Relaxed structures: P63/mmc Zr3Al3C5(0001) on Fm-3m Au(111)

3 cells of Zr3Al3C5(0001) on 4 of Au(111), with [01-10] along [10-1]; the film is strained by +0.4% and +0.4% in the plane and −0.1% along its normal. The learned potential PET-MAD placed the film on the substrate, for up to three pairs of terminations. DFT then relaxed up to 6 Å on each side of the interface, with the rest of the substrate held and the rest of the film rigid, and the same atoms of each slab alone.

The interface (9 Al, 20 Au, 15 C and 9 Zr atoms), relaxed in r2SCAN+rVV10:
53
Lattice="5.8147 0 0 -2.9074 5.0357 0 0 0 38.4" pbc="T T F"
Au 0.001 1.676 7.207
Au 2.909 1.676 7.207
Au -1.452 4.194 7.207
Au 1.455 4.194 7.207
Au 1.454 2.514 9.635
Au 4.361 2.514 9.635
Au 0 5.032 9.635
Au 2.908 5.032 9.635
Au 1.454 0.839 12.005
Au 4.361 0.839 12.005
Au 0 3.357 12.005
Au 2.907 3.357 12.005
Au 2.921 1.668 14.346
Au -0.005 1.661 14.354
Au -1.447 4.186 14.408
Au 1.455 4.196 14.358
Au 1.476 2.48 16.686
Au -1.437 2.491 16.879
Au -2.879 5.008 16.884
Au 0.033 4.999 16.871
Al 4.315 0.763 19.065
Al 1.402 2.441 19.141
Al -1.506 4.128 19.068
C 2.37 0.764 19.941
C -0.537 2.442 19.937
C 2.369 4.119 19.944
Zr 0.43 0.762 21.39
Zr 3.346 2.447 21.386
Zr 0.431 4.131 21.387
C 4.308 0.766 22.695
C 1.4 2.444 22.698
C -1.507 4.124 22.694
Zr 2.369 0.769 24.058
Zr -0.535 2.446 24.058
Zr 2.369 4.122 24.058
C 0.432 0.768 25.456
C 3.34 2.446 25.456
C 0.432 4.125 25.456
Zr 4.309 0.768 26.707
Zr 1.401 2.447 26.707
Zr -1.506 4.125 26.707
C 2.37 0.769 28.13
C -0.537 2.448 28.13
C 2.37 4.126 28.13
Al 0.432 0.77 29.008
Al 3.339 2.449 29.008
Al 0.432 4.128 29.008
C 0.429 0.766 30.974
C 3.337 2.445 30.974
C 0.429 4.123 30.974
Al 2.368 0.768 31.171
Al -0.539 2.446 31.171
Al 2.368 4.125 31.171

The strained slab of P63/mmc Zr3Al3C5(0001) alone (9 Al, 15 C and 9 Zr atoms), relaxed in r2SCAN+rVV10:
33
Lattice="5.8147 0 0 -2.9074 5.0357 0 0 0 25.6" pbc="T T F"
Al 4.294 0.765 6.82
Al 1.387 2.444 6.82
Al -1.521 4.123 6.82
C 2.356 0.765 7.328
C -0.552 2.444 7.327
C 2.355 4.122 7.328
Zr 0.418 0.767 9.059
Zr 3.325 2.445 9.059
Zr 0.418 4.124 9.059
C 4.294 0.766 10.261
C 1.386 2.444 10.261
C -1.521 4.123 10.261
Zr 2.355 0.765 11.66
Zr -0.552 2.444 11.66
Zr 2.355 4.123 11.66
C 0.416 0.765 13.045
C 3.324 2.443 13.045
C 0.416 4.122 13.045
Zr 4.293 0.765 14.296
Zr 1.386 2.444 14.296
Zr -1.521 4.122 14.296
C 2.355 0.766 15.719
C -0.553 2.445 15.719
C 2.354 4.123 15.719
Al 0.416 0.767 16.597
Al 3.324 2.446 16.597
Al 0.416 4.124 16.597
C 0.414 0.763 18.563
C 3.321 2.442 18.563
C 0.414 4.12 18.563
Al 2.352 0.764 18.76
Al -0.555 2.443 18.76
Al 2.352 4.122 18.76
